Relaxed surfaces of HgCd3S4 (P-43m)

Miller indices refer to the conventional cell with roughly a = 5.9 Å. A slab's termination, or an adsorbate's site, needn't be the most stable one. Unless it was free, the lattice is the bulk crystal's, which may come from another functional.

A (100) slab (9 Cd, 3 Hg and 12 S atoms), relaxed in r2SCAN+rVV10 with the first 14 atoms held:
24
Lattice="5.8607 0 0 0 5.8607 0 0 0 31.962" pbc="T T F"
S 4.385 1.475 11.575
S 1.475 4.385 11.575
Hg 0 0 13.051
Cd 2.93 2.93 13.051
S 1.475 1.475 14.526
S 4.385 4.385 14.526
Cd 2.93 0 15.981
Cd 0 2.93 15.981
S 4.385 1.475 17.436
S 1.475 4.385 17.436
Hg 0 0 18.911
Cd 2.93 2.93 18.911
S 1.475 1.475 20.387
S 4.385 4.385 20.387
Hg 0 0 8.389
S 1.639 1.639 8.585
S 4.222 4.222 8.585
Cd 2.93 0 10.1
Cd 0 2.93 10.1
Cd 2.93 0 21.861
Cd 0 2.93 21.861
S 4.573 1.288 23.361
S 1.288 4.573 23.361
Cd 2.93 2.93 23.58

A (100) slab (9 Cd, 3 Hg and 12 S atoms), relaxed in r2SCAN+rVV10:
24
Lattice="5.8607 0 0 0 5.8607 0 0 0 31.962" pbc="T T F"
Cd 2.93 0 8.381
S 4.556 1.667 8.572
S 1.305 4.194 8.572
Hg 0 0 10.065
Cd 2.93 2.93 10.113
S 1.488 1.451 11.589
S 4.372 4.41 11.589
Cd 0 2.93 13.012
Cd 2.93 0 13.08
S 4.398 1.489 14.503
S 1.463 4.372 14.503
Hg 0 0 15.981
Cd 2.93 2.93 15.981
S 1.489 1.463 17.459
S 4.372 4.398 17.459
Cd 0 2.93 18.882
Cd 2.93 0 18.95
S 4.41 1.488 20.373
S 1.451 4.372 20.373
Cd 2.93 2.93 21.849
Hg 0 0 21.897
S 1.667 1.305 23.391
S 4.194 4.556 23.391
Cd 0 2.93 23.581

A (100) slab (9 Cd, 3 Hg and 12 S atoms), relaxed in r2SCAN+rVV10 with the first 12 atoms held:
24
Lattice="5.8607 0 0 0 5.8607 0 0 0 30.4866" pbc="T T F"
Hg 0 0 11.575
Cd 2.93 2.93 11.575
S 1.475 1.475 13.051
S 4.385 4.385 13.051
Cd 2.93 0 14.506
Cd 0 2.93 14.506
S 4.385 1.475 15.961
S 1.475 4.385 15.961
Hg 0 0 17.436
Cd 2.93 2.93 17.436
S 1.475 1.475 18.911
S 4.385 4.385 18.911
S 2.18 2.18 7.286
S 3.681 3.681 7.286
Cd 2.93 0 8.607
Cd 0 2.93 8.607
S 4.43 1.431 10.098
S 1.431 4.43 10.098
Cd 2.93 0 20.382
Cd 0 2.93 20.382
S 4.571 1.29 21.883
S 1.29 4.571 21.883
Cd 2.93 2.93 22.157
Hg 0 0 24.873

A (110) slab (9 Cd, 3 Hg and 12 S atoms), relaxed in r2SCAN+rVV10 with the first 8 atoms held:
24
Lattice="5.8607 0 0 0 8.2882 0 0 0 24.7548" pbc="T T F"
Cd 0 0 11.334
S 4.385 2.058 11.334
Hg 0 4.144 11.334
S 4.385 6.231 11.334
S 1.475 0 13.392
Cd 2.93 2.072 13.406
S 1.475 4.144 13.421
Cd 2.93 6.216 13.406
S 4.311 2.101 7.038
S 4.311 6.187 7.038
Hg 5.428 0 7.655
Cd 5.522 4.144 7.682
Cd 2.983 2.055 9.182
Cd 2.983 6.234 9.182
S 1.5 0 9.29
S 1.541 4.144 9.288
S 4.434 2.062 15.449
S 4.434 6.227 15.449
Cd 0.03 4.144 15.549
Hg 0.138 0 15.619
Cd 2.572 2.082 17.093
Cd 2.572 6.206 17.093
S 1.372 4.144 17.684
S 1.429 0 17.772

A (210) slab (12 Cd, 4 Hg and 16 S atoms), relaxed in r2SCAN+rVV10 with the first 14 atoms held:
32
Lattice="5.8607 0 0 0 13.1049 0 0 0 26.1744" pbc="T T F"
Cd 2.93 5.242 11.121
Cd 0 11.794 11.121
S 4.385 0.641 11.772
S 1.475 7.203 11.79
Hg 0 2.621 12.432
Cd 2.93 9.173 12.432
S 4.385 4.6 13.092
S 1.475 11.144 13.073
Cd 2.93 0 13.742
Cd 0 6.552 13.742
S 1.475 1.961 14.411
S 4.385 8.504 14.393
Cd 2.93 3.931 15.053
Hg 0 10.484 15.053
S 4.199 2.106 7.757
Hg 5.831 0.522 8.269
Cd 5.396 3.92 9.036
S 4.212 6.027 9.071
S 1.599 12.209 9.125
Cd 2.88 1.185 9.8
Hg 5.38 7.846 10.312
S 1.483 3.242 10.426
S 4.239 9.992 10.419
S 1.327 5.752 15.744
S 4.337 12.477 15.755
Cd 2.486 7.885 15.896
Cd 5.782 1.411 16.349
S 4.512 3.48 17.037
S 1.243 9.639 17.133
Cd 2.394 11.765 17.154
Cd 2.867 2.062 17.887
S 1.213 0.488 18.403

A (310) slab (18 Cd, 6 Hg and 24 S atoms), relaxed in r2SCAN+rVV10 with the first 24 atoms held:
48
Lattice="5.8607 0 0 0 18.5331 0 0 0 28.2798" pbc="T T F"
Cd 2.93 4.633 11.823
S 4.385 9.28 11.83
Cd 2.93 13.9 11.823
S 4.385 18.52 11.817
Hg 0 1.853 12.75
Cd 0 11.12 12.75
S 1.475 15.76 12.737
S 1.475 6.48 12.763
S 4.385 3.72 13.683
Cd 2.93 8.34 13.677
S 4.385 12.96 13.67
Cd 2.93 17.606 13.677
S 1.475 0.92 14.616
Cd 0 5.56 14.603
S 1.475 10.2 14.59
Hg 0 14.826 14.603
Cd 2.93 2.78 15.53
S 4.385 7.4 15.523
Cd 2.93 12.047 15.53
S 4.385 16.693 15.536
S 1.475 4.64 16.444
Cd 0 0 16.457
Hg 0 9.267 16.457
S 1.475 13.893 16.47
S 4.19 1.92 8.024
Hg 5.824 0.294 8.338
S 1.596 17.315 9.004
Cd 5.387 3.547 9.543
S 4.168 5.615 9.823
S 4.204 14.948 9.843
Cd 2.862 0.776 9.952
Hg 5.858 13.339 10.188
S 1.482 2.734 10.835
S 1.649 11.872 10.904
Cd 5.819 16.626 10.901
Hg 5.405 7.148 11.293
Cd 2.522 6.737 17.014
S 4.583 2.025 17.358
Cd 2.884 15.814 17.378
S 4.334 11.166 17.451
Cd 2.921 0.575 18.107
Cd 5.755 13.115 18.302
S 1.268 17.48 18.426
S 1.221 8.233 18.471
Cd 2.374 10.338 18.757
S 4.501 15.099 19.26
Cd 2.847 13.594 19.93
S 1.19 11.976 20.246

A (110) slab (18 Cd, 6 Hg and 24 S atoms), relaxed in r2SCAN+rVV10:
48
Lattice="8.2882 0 0 0 11.7214 0 0 0 26.8414" pbc="T T F"
S 0 10.262 7
S 4.144 10.222 7.09
Cd 2.044 9.212 7.77
Cd 6.245 9.212 7.77
Hg 0 0.383 8.794
Cd 4.144 0.143 9.03
S 2.13 1.629 9.034
S 6.158 1.629 9.034
S 2.058 7.198 9.306
S 6.23 7.198 9.306
Cd 4.144 6.011 9.93
Hg 0 5.958 10.017
S 0 10.233 11.097
S 4.144 10.18 11.126
Cd 2.084 2.649 11.256
Cd 6.204 2.649 11.256
Cd 2.031 8.801 11.428
Cd 6.257 8.801 11.428
S 4.144 4.176 11.522
S 0 4.139 11.607
Cd 0 11.58 13.195
Hg 4.144 11.566 13.216
S 2.06 1.345 13.447
S 6.228 1.345 13.447
S 2.06 7.205 13.394
S 6.228 7.205 13.394
Cd 0 5.72 13.646
Hg 4.144 5.705 13.625
S 0 10 15.235
S 4.144 10.037 15.319
Cd 2.031 2.94 15.413
Cd 6.257 2.94 15.413
Cd 2.084 8.51 15.586
Cd 6.204 8.51 15.586
S 4.144 4.319 15.715
S 0 4.372 15.745
Hg 0 0.097 16.825
Cd 4.144 0.15 16.911
S 2.058 1.337 17.536
S 6.23 1.337 17.536
Cd 4.144 6.004 17.811
S 2.13 7.49 17.807
S 6.158 7.49 17.807
Hg 0 6.244 18.048
Cd 2.044 3.351 19.071
Cd 6.245 3.351 19.071
S 0 4.401 19.841
S 4.144 4.361 19.751
